Relaxed crystal structures

BaIn2As2 (P63/mmc), relaxed in HSE06:
{"group": "P6_3/mmc", "cell": {"a": 4.333, "c": 18.619}, "sites": [["Ba", "2a", 0, 0, 0], ["In", "4f", "2/3", "1/3", 0.1747], ["As", "4f", "1/3", "2/3", 0.1147]]}

BaIn2Te4 (I422), relaxed in HSE06:
{"group": "I422", "cell": {"a": 8.672, "c": 7.15}, "sites": [["Ba", "2a", 0, 0, 0], ["In", "4c", 0, 0.5, 0], ["Te", "8j", 0.1769, 0.6769, 0.25]]}

LiBaInAs2 (P3m1), relaxed in HSE06:
{"group": "P3m1", "cell": {"a": 4.472, "c": 7.753}, "sites": [["Ba", "1a", 0, 0, 0], ["As", "1b", "1/3", "2/3", 0.2452], ["In", "1b", "1/3", "2/3", 0.5779], ["As", "1c", "2/3", "1/3", 0.7105], ["Li", "1c", "2/3", "1/3", 0.3383]]}

LiBaInAs2 (I-4m2), relaxed in HSE06:
{"group": "I-4m2", "cell": {"a": 4.256, "c": 13.857}, "sites": [["Ba", "2a", 0, 0, 0], ["Li", "2c", 0, 0.5, 0.25], ["In", "2d", 0, 0.5, 0.75], ["As", "4e", 0, 0, 0.3688]]}

LiBaInAs2 (P2/m), relaxed in HSE06:
{"group": "P2/m", "cell": {"a": 7.833, "b": 4.459, "c": 7.661, "beta": 90.81}, "sites": [["Ba", "1a", 0, 0, 0], ["Ba", "1e", 0.5, 0.5, 0], ["In", "2m", 0.3273, 0, 0.6248], ["Li", "2n", 0.8283, 0.5, 0.6195], ["As", "2m", 0.339, 0, 0.2752], ["As", "2n", 0.1586, 0.5, 0.7341]]}

NaBaInAs2 (Cmc21), relaxed in HSE06:
{"group": "Cmc2_1", "cell": {"a": 4.492, "b": 17.758, "c": 7.008}, "sites": [["Ba", "4a", 0, 0.3084, 0.53], ["Na", "4a", 0, 0.4754, 0.244], ["In", "4a", 0, 0.0881, 0.4208], ["As", "4a", 0, 0.0573, 0.0403], ["As", "4a", 0, 0.331, 1.0164]]}

KBaInAs2 (Ima2), relaxed in HSE06:
{"group": "Ima2", "cell": {"a": 6.795, "b": 13.737, "c": 7.105}, "sites": [["In", "4a", 0, 0, 0], ["Ba", "4b", 0.25, 0.3656, 0.1516], ["K", "4b", 0.25, 0.6562, 0.8016], ["As", "4b", 0.25, 0.1183, 0.1768], ["As", "4b", 0.25, 0.8985, 0.7743]]}

KBaInAs2 (Cmc21), relaxed in HSE06:
{"group": "Cmc2_1", "cell": {"a": 4.558, "b": 17.194, "c": 8.084}, "sites": [["Ba", "4a", 0, 0.301, 0.53], ["K", "4a", 0, 0.4549, 0.2095], ["In", "4a", 0, 0.0833, 0.3551], ["As", "4a", 0, 0.0595, 0.015], ["As", "4a", 0, 0.3292, 0.923]]}

KBaInSb2 (Ima2), relaxed in HSE06:
{"group": "Ima2", "cell": {"a": 7.222, "b": 14.538, "c": 7.429}, "sites": [["In", "4a", 0, 0, 0], ["Ba", "4b", 0.25, 0.3673, 0.1669], ["K", "4b", 0.25, 0.6495, 0.795], ["Sb", "4b", 0.25, 0.1201, 0.1822], ["Sb", "4b", 0.25, 0.8936, 0.774]]}

NaBaInAs2 (C2/m), relaxed in HSE06:
{"group": "I2/m", "cell": {"a": 7.258, "b": 6.694, "c": 12.44, "beta": 93.03}, "sites": [["In", "4g", 0, 0.2412, 0], ["As", "4i", 0.2471, 0, 0.1029], ["As", "4i", 0.3199, 0, 0.6221], ["Ba", "4i", 0.1403, 0, 0.3523], ["Na", "4i", 0.3413, 0, 0.8667]]}

Ba2MgIn2As4 (C222), relaxed in HSE06:
{"group": "C222", "cell": {"a": 6.065, "b": 13.821, "c": 6.057}, "sites": [["Mg", "2a", 0, 0, 0], ["In", "2b", 0, 0.5, 0], ["In", "2d", 0, 0, 0.5], ["Ba", "4k", 0.25, 0.25, 0.7501], ["As", "8l", 0.2449, 0.1197, 0.2449]]}

LiBaInAs2 (Cccm), relaxed in HSE06:
{"group": "Cccm", "cell": {"a": 5.991, "b": 13.778, "c": 6.221}, "sites": [["In", "4a", 0, 0, 0.25], ["Li", "4b", 0, 0.5, 0.25], ["Ba", "4f", 0.25, 0.75, 0], ["As", "8l", 0.2483, 0.1174, 0]]}

RbBaInAs2 (Ima2), relaxed in HSE06:
{"group": "Ima2", "cell": {"a": 6.849, "b": 14.004, "c": 7.164}, "sites": [["In", "4a", 0, 0, 0], ["Ba", "4b", 0.25, 0.3666, 0.1544], ["Rb", "4b", 0.25, 0.6585, 0.8025], ["As", "4b", 0.25, 0.1181, 0.1721], ["As", "4b", 0.25, 0.9036, 0.774]]}

LiBaInAs2 (Cmc21), relaxed in HSE06:
{"group": "Cmc2_1", "cell": {"a": 4.385, "b": 17.67, "c": 6.86}, "sites": [["Ba", "4a", 0, 0.3118, 0.54], ["Li", "4a", 0, 0.4778, 0.2134], ["In", "4a", 0, 0.0881, 0.4359], ["As", "4a", 0, 0.0547, 0.0521], ["As", "4a", 0, 0.3327, 0.0433]]}

RbBaInAs2 (C2/m), relaxed in HSE06:
{"group": "I2/m", "cell": {"a": 7.264, "b": 6.82, "c": 13.927, "beta": 91.2}, "sites": [["In", "4g", 0, 0.2404, 0], ["As", "4i", 0.1916, 0, 0.12], ["As", "4i", 0.2926, 0, 0.5951], ["Ba", "4i", 0.1706, 0, 0.3609], ["Rb", "4i", 0.3247, 0, 0.8493]]}

RbBaInAs2 (Cmc21), relaxed in HSE06:
{"group": "Cmc2_1", "cell": {"a": 4.573, "b": 19.018, "c": 8.027}, "sites": [["Rb", "4a", 0, 0.2931, 0.53], ["Ba", "4a", 0, 0.458, 0.2322], ["In", "4a", 0, 0.0871, 0.3671], ["As", "4a", 0, 0.0481, 0.0313], ["As", "4a", 0, 0.3425, 0.9412]]}
